Relaxed point defects in HgCd2S3 (Cc)

Each is one defect in a periodic cell, named by the atoms that it adds and removes. Nearby atoms may have rearranged, and its site needn't be the most stable one. Unless it was free, the lattice is the bulk crystal's, which may come from another functional.

C in place of one S atom (CCd16Hg8S23), relaxed in r2SCAN+rVV10:
48
Lattice="5.9931 -6.2182 -6.7756 5.9931 6.2182 -6.7756 8.3714 -6.2182 6.7745" pbc="T T T"
Hg 10.767 -0.991 -10.129
S 13.215 -1.244 -9.326
S 9.659 -3.138 -9.185
S 9.667 1.033 -9.097
Cd 13.189 -1.03 -6.803
Cd 6.021 3.227 -6.767
Cd 9.64 -3.184 -6.651
Cd 6.035 -0.852 -6.501
Hg 9.333 0.779 -6.478
Hg 13.258 -5.311 -6.093
S 8.445 3.314 -6.146
S 11.92 0.979 -5.972
S 8.31 -5.171 -5.895
S 12.054 -3.123 -5.888
S 15.706 -5.182 -5.822
C 7.727 -0.048 -5.276
Hg 8.708 -1.849 -4.327
S 7.39 0.725 -3.725
Cd 8.518 3.092 -3.653
Cd 4.781 1.096 -3.59
Cd 11.99 0.895 -3.441
Cd 15.619 -9.321 -3.27
Cd 8.308 -5.321 -3.344
Cd 4.863 -3.161 -3.304
Cd 12.019 -3.088 -3.293
Cd 15.692 -5.222 -3.239
Hg 12.036 -7.361 -3.11
S 10.762 -5.207 -2.625
S 10.704 -1.089 -2.56
S 3.73 -0.975 -2.611
S 10.785 -9.475 -2.515
S 7.26 -3.176 -2.513
S 14.428 -3.135 -2.547
S 14.472 -7.259 -2.322
Hg 10.544 -5.089 -0.074
Cd 10.727 -1.09 -0.055
Cd 3.642 -0.854 -0.096
Hg 14.235 -11.315 0.005
Cd 10.785 -9.279 0.021
Cd 7.133 -3.168 0
S 12.969 -4.973 0.686
S 13.159 -9.213 0.917
S 9.563 -7.246 0.856
S 13.099 -0.992 0.868
S 9.48 -3.033 0.964
S 5.948 -1.129 0.962
Hg 9.645 -7.256 3.448
S 8.379 -5.183 4.23

C in place of one S atom (CCd16Hg8S23, charge +2), loosely relaxed in r2SCAN+rVV10:
48
Lattice="5.9931 -6.2182 -6.7756 5.9931 6.2182 -6.7756 8.3714 -6.2182 6.7745" pbc="T T T"
Hg 10.74 -0.832 -10.146
S 9.695 -3.131 -9.452
S 13.179 -1.225 -9.366
S 9.635 1.048 -8.999
Cd 9.873 -3.595 -7.049
Cd 13.253 -1.117 -6.864
Cd 6.033 3.181 -6.799
Cd 6.1 -0.924 -6.603
Hg 13.297 -5.318 -6.082
Hg 9.561 0.612 -6.137
S 8.459 3.16 -6.147
S 11.99 0.916 -6.001
S 8.287 -5.085 -5.927
S 12.017 -3.115 -5.912
S 15.719 -5.121 -5.835
C 7.696 -0.006 -5.332
S 7.323 0.687 -3.862
Cd 4.623 0.988 -3.764
Cd 8.529 3.178 -3.668
Cd 12.085 1.156 -3.499
Cd 15.608 -9.306 -3.363
Cd 8.342 -5.375 -3.418
Cd 4.555 -3.156 -3.404
Cd 12.049 -3.131 -3.346
Cd 15.715 -5.208 -3.242
Hg 12.057 -7.266 -3.129
Hg 8.812 -1.845 -2.768
S 10.723 -5.151 -2.63
S 14.417 -3.14 -2.569
S 3.644 -0.96 -2.577
S 10.763 -9.38 -2.536
S 7.009 -3.325 -2.522
S 10.965 -0.954 -2.484
S 14.478 -7.26 -2.4
Hg 10.533 -5.06 -0.066
Cd 3.504 -0.91 -0.056
Hg 14.203 -11.306 -0.039
Cd 10.801 -9.223 -0.007
Cd 7.014 -3.113 0.052
Cd 10.824 -1.035 0.117
S 13 -5.061 0.539
S 9.572 -7.216 0.844
S 13.169 -9.2 0.869
S 9.421 -2.989 0.86
S 5.87 -1.057 0.942
S 13.205 -1.005 0.865
Hg 9.569 -7.267 3.413
S 8.41 -5.152 4.207

C in place of one S atom (CCd16Hg8S23, charge +4), loosely relaxed in r2SCAN+rVV10:
48
Lattice="5.9931 -6.2182 -6.7756 5.9931 6.2182 -6.7756 8.3714 -6.2182 6.7745" pbc="T T T"
Cd 14.636 -2.669 -10.327
Hg 10.835 -1.046 -10.156
S 9.649 1.116 -9.506
S 9.491 -2.993 -9.245
S 13.153 -1.093 -9.195
Hg 9.96 1.644 -7.181
Cd 9.771 -3.504 -6.853
Cd 16.653 -3.02 -6.677
Cd 13.235 -1.059 -6.69
Hg 13.146 -5.294 -6.098
S 8.352 3.138 -5.952
S 15.581 -5.157 -5.908
S 8.242 -5.097 -5.803
S 11.974 -3.075 -5.847
C 7.833 -0.863 -5.85
S 11.938 0.949 -5.846
S 8.785 -0.071 -4.957
Cd 4.169 1.132 -3.607
Cd 4.69 -2.908 -3.539
Cd 15.585 -5.157 -3.36
Cd 15.452 -9.28 -3.331
Cd 8.269 -5.228 -3.29
Cd 12.047 -3.135 -3.303
Cd 11.992 1.135 -3.348
Hg 11.872 -7.226 -3.237
S 14.322 -7.183 -2.594
S 10.682 -5.108 -2.547
S 14.398 -3.147 -2.49
Hg 8.842 -1.922 -2.451
S 3.581 -0.957 -2.457
S 10.75 -9.363 -2.425
S 6.935 -3.26 -2.313
S 10.985 -1.002 -2.343
Cd 14.235 -7.299 -0.126
Hg 14.227 -11.37 -0.023
Hg 10.717 -5.156 -0.019
Cd 14.306 -3.112 0.007
Cd 3.434 -0.893 0.05
Cd 10.842 -1.018 0.25
Cd 7.161 -3.155 0.296
S 13.085 -9.287 0.781
S 13.178 -5.197 0.813
S 9.57 -7.18 0.946
S 9.577 -3.075 0.913
S 5.825 -1.111 0.916
S 13.237 -1.048 0.897
Hg 9.5 -7.271 3.492
S 8.355 -5.155 4.243

C in place of one S atom (CCd16Hg8S23, charge -1, atomic moments summing to 0.6 μB), loosely relaxed in r2SCAN+rVV10:
48
Lattice="5.9931 -6.2182 -6.7756 5.9931 6.2182 -6.7756 8.3714 -6.2182 6.7745" pbc="T T T"
Hg 10.71 -0.959 -10.103
S 9.61 -3.158 -9.358
S 13.19 -1.039 -9.327
S 9.594 1.118 -9.25
Hg 13.1 -5.087 -6.777
Cd 9.364 -2.994 -6.819
Cd 6.246 -1.121 -6.801
Cd 13.135 -0.974 -6.783
Cd 6.041 3.102 -6.776
Hg 5.984 -5.242 -6.703
Hg 9.251 0.768 -6.525
S 11.835 -3.018 -5.961
C 8.448 -1.139 -6.007
S 11.882 1.066 -5.957
S 8.436 3.159 -5.953
S 8.419 -5.189 -5.926
S 15.569 -5.14 -5.934
Hg 8.284 -1.089 -3.887
Cd 8.371 -5.163 -3.378
Cd 15.623 -5.158 -3.406
Cd 4.853 -3.11 -3.354
Cd 11.928 -3.035 -3.407
Cd 4.892 1.028 -3.4
Cd 11.946 0.984 -3.431
Cd 8.365 3.092 -3.408
Hg 11.98 -7.255 -3.31
S 14.441 -7.253 -2.554
S 14.332 -3.13 -2.553
S 3.636 -1.016 -2.555
S 10.682 -1.018 -2.561
S 10.774 -9.358 -2.537
S 10.785 -5.146 -2.543
S 7.227 -3.081 -2.501
S 7.263 0.979 -2.543
Cd 10.719 -1.014 -0.053
Cd 10.82 -9.308 0.002
Hg 10.865 -5.209 0.034
Cd 7.164 -3.127 0.02
Cd 3.663 -1.01 -0.016
S 9.56 -7.263 0.84
S 13.324 -5.271 0.824
S 9.592 -3.124 0.833
S 13.121 -1.097 0.844
S 13.227 -9.289 0.858
S 6.031 -1.021 0.882
Hg 9.565 -7.244 3.439
Cd 9.59 -3.134 3.363
S 8.344 -5.159 4.245

C in place of one S atom (CCd16Hg8S23, charge +1, atomic moments summing to 0.6 μB), loosely relaxed in r2SCAN+rVV10:
48
Lattice="5.9931 -6.2182 -6.7756 5.9931 6.2182 -6.7756 8.3714 -6.2182 6.7745" pbc="T T T"
Hg 10.721 -0.918 -10.019
S 9.591 -3.153 -9.379
S 13.177 -1.141 -9.288
S 9.507 1.064 -9.159
Hg 13.651 -5.587 -7.345
Cd 9.215 -3.301 -6.956
Cd 16.743 -3.12 -6.816
Cd 13.172 -0.703 -6.809
Cd 6.078 3.065 -6.802
Hg 9.48 0.646 -6.428
S 8.476 2.946 -5.999
S 8.378 -5.344 -5.873
S 15.582 -5.154 -5.857
S 11.297 -2.169 -5.677
C 9.732 -1.381 -5.714
Hg 8.512 -1.754 -3.988
Hg 11.934 -7.183 -3.459
Cd 4.822 0.974 -3.363
Cd 11.952 1.067 -3.394
Cd 8.381 3.04 -3.445
Cd 8.312 -5.261 -3.325
Cd 15.533 -5.162 -3.306
Cd 4.701 -3.165 -3.343
Cd 11.839 -2.921 -3.147
S 7.302 0.792 -2.954
S 10.766 -9.266 -2.561
S 14.388 -7.292 -2.567
S 10.739 -5.111 -2.563
S 14.281 -3.108 -2.564
S 3.566 -1.052 -2.568
S 7.122 -3.14 -2.53
S 10.665 -0.852 -2.387
Cd 13.818 -7.259 -0.172
Cd 3.622 -1.163 -0.052
Hg 14.33 -11.515 0.005
Hg 10.654 -5.173 0.016
Cd 7.23 -2.874 0.018
Cd 10.924 -0.969 0.095
S 9.528 -7.3 0.836
S 9.619 -3.011 0.827
S 6 -0.793 0.771
S 13.155 -9.386 0.878
S 13.134 -5.142 0.855
S 6.075 -4.887 0.88
S 13.267 -1.141 0.96
Cd 9.569 -3.157 3.332
Hg 9.505 -7.235 3.407
S 8.354 -5.151 4.252

C in place of one S atom (CCd16Hg8S23, charge +3, atomic moments summing to 0.6 μB), loosely relaxed in r2SCAN+rVV10:
48
Lattice="5.9931 -6.2182 -6.7756 5.9931 6.2182 -6.7756 8.3714 -6.2182 6.7745" pbc="T T T"
Cd 14.642 -2.657 -10.361
Hg 10.776 -1.124 -10.1
S 9.63 1.057 -9.402
S 9.526 -3.107 -9.203
S 13.149 -1.093 -9.202
Hg 9.887 1.584 -7.027
Hg 5.947 -5.195 -6.721
Cd 16.662 -3.055 -6.693
Cd 9.383 -2.972 -6.675
Cd 13.237 -1.068 -6.686
Hg 12.993 -5.121 -6.115
C 8.113 -1.23 -6.025
S 8.336 3.243 -5.996
S 15.485 -5.143 -5.916
S 11.815 -2.977 -5.856
S 11.998 0.994 -5.876
S 8.332 -5.092 -5.821
S 8.503 -0.112 -4.953
Cd 4.228 1.063 -3.597
Cd 4.665 -3.018 -3.532
Cd 15.589 -5.165 -3.369
Cd 11.974 1.133 -3.385
Cd 15.51 -9.299 -3.344
Hg 11.95 -7.219 -3.259
Cd 8.281 -5.24 -3.31
Cd 12.04 -3.11 -3.319
S 14.372 -7.208 -2.557
S 10.704 -5.118 -2.556
Hg 8.866 -1.852 -2.566
S 10.76 -9.338 -2.45
S 14.391 -3.152 -2.491
S 3.57 -1.028 -2.498
S 6.976 -3.228 -2.378
S 11.022 -0.978 -2.304
Cd 14.365 -7.34 -0.055
Hg 10.785 -5.197 -0.026
Cd 14.274 -3.111 0.02
Cd 3.536 -0.839 -0.004
Cd 7.215 -3.131 0.217
Cd 10.797 -0.99 0.276
S 13.092 -9.318 0.779
S 13.221 -5.237 0.816
S 9.58 -7.205 0.942
S 9.615 -3.109 0.899
S 5.9 -1.092 0.897
S 13.2 -1.05 0.934
Hg 9.455 -7.237 3.505
S 8.336 -5.132 4.28

C in place of one S atom (CCd16Hg8S23, charge -2), relaxed in r2SCAN+rVV10:
48
Lattice="5.9931 -6.2182 -6.7756 5.9931 6.2182 -6.7756 8.3714 -6.2182 6.7745" pbc="T T T"
Cd 14.345 -3.07 -10.2
Hg 10.785 -1.076 -10.222
S 9.591 -3.122 -9.291
S 13.208 -0.987 -9.33
S 9.602 1.039 -9.331
Cd 16.768 -3.115 -6.786
Cd 5.995 -1.091 -6.762
Cd 13.165 -1.018 -6.812
Cd 5.993 3.162 -6.754
Hg 13.099 -5.18 -6.733
Cd 9.473 -3.409 -6.684
Hg 9.473 1.042 -6.73
Hg 6.533 -5.153 -6.489
S 8.417 -1.129 -5.982
S 8.408 3.202 -5.962
C 8.561 -5.189 -5.875
S 15.562 -5.185 -5.939
S 11.96 -3.056 -5.939
S 11.962 1.032 -5.938
Cd 8.404 -5.192 -3.719
Hg 11.946 -7.227 -3.404
Cd 15.583 -5.19 -3.392
Cd 4.803 -3.114 -3.439
Cd 11.977 -3.12 -3.401
Hg 8.301 -1.082 -3.419
Cd 4.763 1.027 -3.387
Cd 11.98 1.022 -3.399
S 10.753 -9.349 -2.559
S 10.762 -1.045 -2.563
S 7.186 1.059 -2.56
S 14.388 -7.263 -2.546
S 10.754 -5.16 -2.537
S 7.191 -3.195 -2.545
S 14.373 -3.128 -2.541
S 3.629 -1.066 -2.53
Hg 10.777 -5.188 0.015
Cd 7.172 -3.132 -0.02
Cd 10.779 -1.03 -0.019
Cd 3.454 -0.747 0.06
S 13.149 -9.375 0.8
S 9.564 -7.276 0.848
S 13.223 -5.185 0.839
S 5.955 -1.087 0.807
S 13.159 -0.974 0.773
S 9.567 -3.087 0.854
Cd 9.575 -3.155 3.408
Hg 9.556 -7.176 3.454
S 8.325 -5.151 4.291
